Relaxed structures: Fm-3m KI(110) on P63mc CdSe(11-20)

3 cells of KI(110) on 2 of CdSe(11-20), with [001] along [0001]; the film is strained by +0.8% and +0.5% in the plane and −0.5% along its normal. The learned potential PET-MAD placed the film on the substrate, for up to three pairs of terminations. DFT then relaxed up to 6 Å on each side of the interface, with the rest of the substrate held and the rest of the film rigid, and the same atoms of each slab alone.

The interface (44 Cd, 24 I, 24 K and 44 Se atoms), relaxed in r2SCAN+rVV10:
136
Lattice="7.0487 0 0 0 14.9942 0 0 0 56" pbc="T T F"
Se 0.739 2.359 7.094
Se 4.264 5.131 7.094
Se 0.739 9.856 7.094
Se 4.264 12.628 7.094
Cd 3.142 2.926 7.79
Cd 6.669 4.565 7.789
Cd 3.142 10.423 7.79
Cd 6.669 12.062 7.789
Cd 7.027 1.241 9.335
Cd 3.5 6.252 9.335
Cd 7.027 8.738 9.335
Cd 3.5 13.749 9.335
Se 4.348 1.275 9.43
Se 0.823 6.218 9.429
Se 4.348 8.772 9.43
Se 0.823 13.715 9.429
Se 0.837 2.482 11.543
Se 4.361 5.013 11.544
Se 0.837 9.98 11.543
Se 4.361 12.511 11.544
Cd 3.493 2.511 11.61
Cd 7.017 4.984 11.611
Cd 3.493 10.008 11.61
Cd 7.017 12.481 11.611
Se 4.394 1.25 13.73
Cd 7.047 1.25 13.73
Se 0.87 6.248 13.73
Cd 3.523 6.248 13.73
Se 4.394 8.747 13.73
Cd 7.047 8.747 13.73
Se 0.87 13.745 13.73
Cd 3.523 13.745 13.73
Se 0.87 2.499 15.895
Cd 3.523 2.499 15.895
Se 4.394 4.998 15.895
Cd 7.047 4.998 15.895
Se 0.87 9.996 15.895
Cd 3.523 9.996 15.895
Se 4.394 12.495 15.895
Cd 7.047 12.495 15.895
Se 4.394 1.25 18.059
Cd 7.047 1.25 18.059
Se 0.87 6.248 18.059
Cd 3.523 6.248 18.059
Se 4.394 8.747 18.059
Cd 7.047 8.747 18.059
Se 0.87 13.745 18.059
Cd 3.523 13.745 18.059
Se 0.87 2.499 20.223
Cd 3.523 2.499 20.223
Se 4.394 4.998 20.223
Cd 7.047 4.998 20.223
Se 0.87 9.996 20.223
Cd 3.523 9.996 20.223
Se 4.394 12.495 20.223
Cd 7.047 12.495 20.223
Se 4.394 1.25 22.387
Cd 7.047 1.25 22.387
Se 0.87 6.248 22.387
Cd 3.523 6.248 22.387
Se 4.394 8.747 22.387
Cd 7.047 8.747 22.387
Se 0.87 13.745 22.387
Cd 3.523 13.745 22.387
Cd 7.024 4.953 24.48
Se 0.862 9.973 24.546
Se 4.38 12.462 24.549
Cd 7.027 12.464 24.486
Se 0.857 2.469 24.56
Cd 3.517 2.494 24.563
Se 4.379 5.006 24.558
Cd 3.525 9.942 24.592
Se 0.898 6.242 26.608
Se 0.913 13.752 26.608
Cd 6.989 1.226 26.728
Cd 6.957 8.696 26.665
Cd 3.589 13.738 26.745
Se 4.333 1.281 26.759
Cd 3.558 6.198 26.797
Se 4.311 8.76 26.835
Cd 6.724 12.067 28.131
Cd 6.786 4.564 28.182
Cd 3.304 10.354 28.759
Cd 3.298 2.589 28.867
Se 0.743 9.859 28.855
Se 0.698 2.338 28.971
Se 4.38 4.982 28.956
Se 4.403 12.701 29
I 3.431 0.845 31.34
K 6.854 0.471 31.5
I 3.394 10.035 31.791
K 5.638 5.283 31.945
I 2.044 5.351 31.912
K 6.845 10.119 31.885
K 3.237 12.887 33.935
I 6.757 12.887 33.963
K 2.761 2.841 34.148
I 6.302 2.711 34.186
K 2.737 7.73 34.242
I 6.265 7.79 34.288
I 2.954 0.29 36.607
K 6.479 0.29 36.607
I 2.954 5.288 36.607
K 6.479 5.288 36.607
I 2.954 10.286 36.607
K 6.479 10.286 36.607
K 2.954 2.789 39.074
I 6.479 2.789 39.074
K 2.954 7.787 39.074
I 6.479 7.787 39.074
K 2.954 12.785 39.074
I 6.479 12.785 39.074
I 2.954 0.29 41.542
K 6.479 0.29 41.542
I 2.954 5.288 41.542
K 6.479 5.288 41.542
I 2.954 10.286 41.542
K 6.479 10.286 41.542
K 2.954 2.789 44.01
I 6.479 2.789 44.01
K 2.954 7.787 44.01
I 6.479 7.787 44.01
K 2.954 12.785 44.01
I 6.479 12.785 44.01
I 2.957 0.29 46.471
K 6.484 0.292 46.516
I 2.957 5.289 46.471
K 6.484 5.29 46.516
I 2.957 10.287 46.471
K 6.484 10.288 46.516
K 2.954 2.787 48.805
K 2.954 7.785 48.805
K 2.954 12.783 48.805
I 6.477 2.795 48.918
I 6.477 7.793 48.918
I 6.477 12.791 48.918

The strained slab of Fm-3m KI(110) alone (24 I and 24 K atoms), relaxed in r2SCAN+rVV10:
48
Lattice="7.0487 0 0 0 14.9942 0 0 0 30.24" pbc="T T F"
I 2.954 0.299 6.511
I 2.954 5.297 6.511
I 2.954 10.296 6.511
K 6.479 0.294 6.624
K 6.479 5.292 6.624
K 6.479 10.29 6.624
K 2.956 2.794 8.912
K 2.956 7.792 8.912
K 2.956 12.79 8.912
I 6.48 2.795 8.957
I 6.48 7.793 8.957
I 6.48 12.791 8.957
I 2.956 0.295 11.418
K 6.481 0.295 11.418
I 2.956 5.293 11.418
K 6.481 5.293 11.418
I 2.956 10.291 11.418
K 6.481 10.291 11.418
K 2.956 2.794 13.885
I 6.481 2.794 13.885
K 2.956 7.792 13.885
I 6.481 7.792 13.885
K 2.956 12.79 13.885
I 6.481 12.79 13.885
I 2.956 0.295 16.353
K 6.481 0.295 16.353
I 2.956 5.293 16.353
K 6.481 5.293 16.353
I 2.956 10.291 16.353
K 6.481 10.291 16.353
K 2.956 2.794 18.821
I 6.481 2.794 18.821
K 2.956 7.792 18.821
I 6.481 7.792 18.821
K 2.956 12.79 18.821
I 6.481 12.79 18.821
I 2.959 0.296 21.282
K 6.486 0.297 21.327
I 2.959 5.294 21.282
K 6.486 5.295 21.327
I 2.959 10.292 21.282
K 6.486 10.293 21.327
K 2.957 2.792 23.615
K 2.957 7.79 23.615
K 2.957 12.788 23.615
I 6.479 2.8 23.729
I 6.479 7.798 23.729
I 6.479 12.797 23.729
